Relaxed point defects in GeO (P212121)

Each is one defect in a periodic cell, named by the atoms that it adds and removes. Nearby atoms may have rearranged, and its site needn't be the most stable one. Unless it was free, the lattice is the bulk crystal's, which may come from another functional.

F in place of one O atom (FGe32O31, charge +1), loosely relaxed in r2SCAN:
64
Lattice="0 10.0659 0 -9.244 5.033 0 0 0 10.6054" pbc="T T T"
Ge -0.573 7.55 0.144
Ge -5.189 7.569 0.119
Ge -5.207 12.594 0.129
Ge -0.689 2.498 0.269
O -5.989 4.217 0.637
O -1.388 4.217 0.716
O -5.895 9.338 0.667
O -1.33 9.259 0.688
O -4.633 2.625 1.968
O -4.602 7.675 1.98
O -9.23 12.682 2.025
O -0.067 2.624 2.079
Ge -5.974 3.944 2.6
Ge -1.337 8.942 2.642
Ge -5.94 8.974 2.611
Ge -1.38 3.969 2.717
Ge -7.97 6.435 2.679
Ge -3.316 6.45 2.661
Ge -7.95 11.459 2.701
Ge -3.315 11.487 2.658
O -0.059 0.105 3.327
O -4.681 5.16 3.273
O -4.648 10.195 3.29
O -0.024 5.127 3.385
O -7.897 6.737 4.609
O -3.29 6.729 4.609
O -7.89 11.776 4.629
O -3.253 11.76 4.615
Ge -4.062 4.999 5.126
Ge -4.029 10.042 5.132
Ge -8.675 5.013 5.169
Ge -8.685 10.105 5.23
Ge -1.733 2.49 5.44
Ge -6.331 7.51 5.368
Ge -1.786 7.553 5.437
Ge -6.352 12.584 5.43
O -0.953 0.787 5.996
O -5.594 5.803 5.951
O -0.985 5.838 5.994
O -5.558 10.858 5.951
O -6.949 7.461 7.226
O -2.331 2.38 7.302
O -2.391 7.401 7.297
O -6.953 12.412 7.284
Ge -8.159 8.746 7.846
Ge -0.973 1.098 7.938
Ge -5.617 6.11 7.888
Ge -1.024 6.166 7.948
Ge -5.535 11.172 7.866
Ge -3.616 3.612 7.966
Ge -3.626 8.669 7.978
Ge -8.261 13.635 7.951
O -6.911 4.886 8.552
O -2.265 4.882 8.626
O -6.805 9.907 8.618
O -2.245 9.919 8.615
O -3.683 3.296 9.926
O -3.64 8.335 9.919
O -8.288 13.375 9.915
F -8.284 8.348 10.122
Ge -7.514 5.036 10.411
Ge -2.896 5.032 10.466
Ge -2.861 10.048 10.463
Ge -7.223 10.385 10.469

F in place of one O atom (FGe32O31, charge -1), loosely relaxed in r2SCAN:
64
Lattice="0 10.0659 0 -9.244 5.033 0 0 0 10.6054" pbc="T T T"
Ge -0.631 2.616 0.171
Ge -5.166 7.506 0.171
Ge -5.093 12.515 0.152
Ge -0.57 7.576 0.269
O -5.928 4.128 0.71
O -5.982 9.191 0.689
O -1.408 9.321 0.736
O -1.379 4.302 0.763
O -4.397 2.604 1.949
F -8.962 7.575 1.944
O -4.498 7.642 1.968
O -9.068 12.601 1.959
Ge -2.762 1.93 2.641
Ge -2.834 6.991 2.623
Ge -1.824 9.464 2.623
Ge -7.952 11.321 2.614
Ge -5.892 3.699 2.68
Ge -1.869 4.476 2.662
Ge -5.976 8.838 2.689
Ge -7.84 6.113 2.762
O -0.169 0.114 3.347
O -0.205 5.103 3.333
O -4.88 5.025 3.401
O -4.852 10.092 3.369
O -3.204 1.763 4.516
O -3.221 6.8 4.519
O -7.864 6.578 4.633
O -7.932 11.686 4.584
Ge -4.053 5.055 5.04
Ge -4.077 10.096 5.034
Ge -8.763 10.002 5.124
Ge -8.806 4.914 5.199
Ge -6.462 12.544 5.417
Ge -1.749 2.572 5.468
Ge -6.406 7.497 5.462
Ge -1.745 7.586 5.459
O -0.982 0.835 6.032
O -5.536 5.855 6.01
O -0.979 5.868 5.996
O -5.582 10.9 5.972
O -2.401 2.4 7.289
O -7.023 7.336 7.333
O -2.375 7.427 7.294
O -7.049 12.385 7.318
Ge -1.043 1.133 7.95
Ge -5.593 6.114 7.937
Ge -0.987 6.174 7.93
Ge -3.682 8.643 7.945
Ge -5.625 11.172 7.893
Ge -3.659 3.654 7.96
Ge -8.244 8.645 7.981
Ge -8.254 13.675 8.031
O -6.83 4.83 8.618
O -2.253 4.912 8.59
O -6.843 9.861 8.585
O -2.314 9.942 8.58
O -3.629 3.345 9.896
O -8.362 8.407 9.944
O -3.689 8.376 9.898
O -8.3 13.4 9.95
Ge -2.885 5.092 10.416
Ge -2.926 10.078 10.421
Ge -7.404 4.987 10.498
Ge -7.423 10.083 10.462

F in place of one O atom (FGe32O31, atomic moments summing to 0.5 μB), loosely relaxed in r2SCAN:
64
Lattice="0 10.0659 0 -9.244 5.033 0 0 0 10.6054" pbc="T T T"
Ge -0.622 2.592 0.125
Ge -5.227 7.587 0.148
Ge -0.569 7.561 0.134
Ge -5.122 12.575 0.145
O -5.925 4.223 0.669
O -5.998 9.3 0.675
O -1.355 9.275 0.66
O -1.355 4.272 0.752
O -4.517 2.659 2
F -9.044 7.597 1.964
O -4.652 7.68 2.007
O -9.242 12.709 1.992
Ge -5.914 3.919 2.61
Ge -5.994 9.031 2.634
Ge -1.408 8.973 2.604
Ge -1.696 4.245 2.69
Ge -7.782 6.179 2.743
Ge -3.289 6.503 2.671
Ge -7.982 11.45 2.658
Ge -3.218 11.471 2.669
O -0.039 0.081 3.318
O -4.709 5.214 3.309
O -0.15 5.172 3.302
O -4.675 10.224 3.299
O -7.811 6.61 4.621
O -3.258 6.737 4.617
O -7.907 11.731 4.6
O -3.233 11.752 4.615
Ge -4.047 5.02 5.135
Ge -8.726 10.015 5.127
Ge -4.059 10.05 5.132
Ge -8.717 4.942 5.196
Ge -1.729 2.52 5.42
Ge -1.744 7.549 5.439
Ge -6.389 12.55 5.414
Ge -6.344 7.507 5.455
O -0.942 0.808 6.001
O -5.546 5.818 6.007
O -0.972 5.831 5.98
O -5.589 10.852 5.964
O -2.349 2.396 7.282
O -6.965 7.387 7.31
O -2.342 7.423 7.3
O -6.98 12.432 7.282
Ge -1.004 1.119 7.934
Ge -5.577 6.123 7.946
Ge -0.961 6.157 7.919
Ge -5.602 11.168 7.903
Ge -3.607 3.64 7.97
Ge -3.642 8.645 7.971
Ge -8.234 8.65 7.958
Ge -8.238 13.67 7.99
O -6.853 4.874 8.608
O -2.217 4.906 8.615
O -6.864 9.913 8.599
O -2.28 9.938 8.596
O -3.615 3.339 9.917
O -8.343 8.41 9.932
O -3.686 8.38 9.932
O -8.263 13.381 9.936
Ge -2.863 5.079 10.443
Ge -7.497 10.122 10.435
Ge -7.455 5.023 10.455
Ge -2.886 10.077 10.453
